Relaxed structures from a DFT study of one Cd atom on free-standing monolayer 1H-WS2 with one W vacancy

They can include metastable forms and reference structures, such as a clean host or a free molecule. Learned potentials proposed many of the starting structures, and made any amorphous part.

A slab (CdS54W26), relaxed in r2SCAN+rVV10:
81
Lattice="14.2655 8.2362 0 -14.2655 8.2362 0 0 0 17" pbc="T T F"
S -0.001 2.049 6.888
S -7.889 4.554 6.93
S -4.742 4.568 6.932
S 4.74 4.568 6.932
S 7.887 4.554 6.93
S -1.599 4.657 6.928
S 1.597 4.657 6.928
S -12.489 7.211 6.889
S 12.487 7.211 6.889
S -9.432 7.29 6.928
S -6.319 7.307 6.931
S -3.17 7.346 6.931
S 3.168 7.346 6.931
S 6.317 7.307 6.931
S 9.43 7.291 6.928
S -0.001 7.363 6.93
S -7.939 10.057 6.932
S -4.778 10.054 6.931
S -1.586 10.083 6.932
S 1.584 10.083 6.932
S 4.776 10.054 6.931
S 7.937 10.057 6.932
S -3.237 12.759 6.928
S 3.235 12.758 6.928
S -3.144 1.814 6.96
S 3.141 1.814 6.96
S -0.001 12.847 6.96
Cd -0.001 0 8.5
W -4.745 2.738 8.499
W 4.743 2.738 8.499
W -1.58 2.852 8.5
W 1.577 2.852 8.5
W -9.46 5.461 8.499
W -6.318 5.479 8.499
W -3.179 5.525 8.499
W -0.001 5.548 8.499
W 3.176 5.525 8.5
W 6.316 5.479 8.499
W 9.458 5.461 8.499
W -11.003 8.176 8.499
W -7.891 8.225 8.499
W -4.756 8.236 8.499
W 4.754 8.235 8.499
W 7.889 8.225 8.499
W 11.001 8.176 8.499
W -1.587 8.262 8.499
W 1.585 8.262 8.499
W -6.363 10.968 8.499
W -3.197 10.957 8.499
W -0.001 10.996 8.499
W 3.195 10.957 8.499
W 6.361 10.967 8.499
W -1.686 13.681 8.499
W 1.684 13.681 8.499
S -3.144 1.814 10.039
S 3.141 1.814 10.039
S -0.001 12.847 10.038
S -0.001 2.049 10.112
S -7.889 4.554 10.069
S -4.742 4.568 10.066
S 4.74 4.568 10.066
S 7.887 4.554 10.068
S -1.599 4.657 10.071
S 1.597 4.657 10.07
S -12.489 7.211 10.109
S 12.486 7.211 10.11
S -9.432 7.29 10.071
S -6.319 7.307 10.068
S -3.17 7.346 10.067
S 3.167 7.346 10.068
S 6.317 7.307 10.068
S 9.43 7.29 10.071
S -0.001 7.363 10.068
S -7.939 10.057 10.066
S -4.778 10.054 10.067
S -1.586 10.083 10.066
S 1.584 10.083 10.067
S 4.776 10.054 10.067
S 7.937 10.057 10.066
S -3.237 12.759 10.07
S 3.235 12.759 10.07
